Relaxed structures: CdBr2 on PtTeS

In the stack, the two sheets are strained by up to about 3% to share a cell.

The stack (Br24Cd12Pt13S13Te13), relaxed in r2SCAN+rVV10:
75
Lattice="13.6723 0 0 -6.8361 11.8405 0 0 0 23.1884" pbc="T T F"
Te 2.106 0.61 7.021
Te 12.091 1.521 7.022
Te 8.413 2.429 7.025
Te 4.733 3.34 7.024
Te 1.049 4.253 7.022
Te -2.63 5.164 7.024
Te 7.363 6.069 7.023
Te 3.68 6.979 7.023
Te 0.002 7.894 7.022
Te -3.676 8.805 7.021
Te 6.31 9.712 7.02
Te 2.629 10.624 7.023
Te -1.047 11.538 7.024
Pt -0.001 0.001 8.432
Pt 9.988 0.91 8.443
Pt 6.31 1.824 8.446
Pt 2.63 2.735 8.441
Pt -1.054 3.645 8.443
Pt 8.94 4.552 8.446
Pt 5.261 5.464 8.444
Pt 1.577 6.375 8.445
Pt -2.101 7.289 8.443
Pt 7.891 8.195 8.437
Pt 4.207 9.105 8.44
Pt 0.528 10.019 8.445
Pt -3.152 10.932 8.439
S 7.886 0.301 9.64
S 4.202 1.223 9.633
S 0.518 2.125 9.624
S 10.515 3.031 9.638
S 6.839 3.948 9.641
S 3.153 4.86 9.64
S -0.529 5.77 9.641
S 9.475 6.682 9.634
S 5.794 7.587 9.629
S 2.106 8.494 9.639
S -1.572 9.419 9.635
S -5.256 10.326 9.613
S 4.731 11.225 9.621
Br 4.87 0.161 13.021
Br 11.705 0.181 13.032
Br 1.46 2.142 13.029
Br 8.285 2.146 13.011
Br -1.965 4.119 13.015
Br 4.867 4.116 13.013
Br 1.45 6.092 13.012
Br 8.276 6.087 13.019
Br -1.973 8.055 13.018
Br 4.857 8.071 13.027
Br -5.391 10.032 13.041
Br 1.446 10.041 13.014
Cd 0.309 0.171 14.613
Cd 7.147 0.169 14.604
Cd 3.728 2.144 14.607
Cd 10.562 2.145 14.606
Cd 0.308 4.119 14.606
Cd 7.144 4.116 14.604
Cd -3.108 6.09 14.606
Cd 3.725 6.089 14.606
Cd 0.31 8.063 14.605
Cd 7.144 8.061 14.611
Cd -3.106 10.036 14.61
Cd 3.725 10.036 14.609
Br 2.59 0.17 16.207
Br 9.424 0.17 16.205
Br -0.828 2.145 16.207
Br 6.007 2.143 16.204
Br 2.589 4.118 16.206
Br 9.426 4.117 16.204
Br -0.828 6.09 16.206
Br 6.006 6.09 16.205
Br -4.246 8.062 16.207
Br 2.587 8.063 16.206
Br -0.828 10.035 16.206
Br 6.006 10.037 16.208
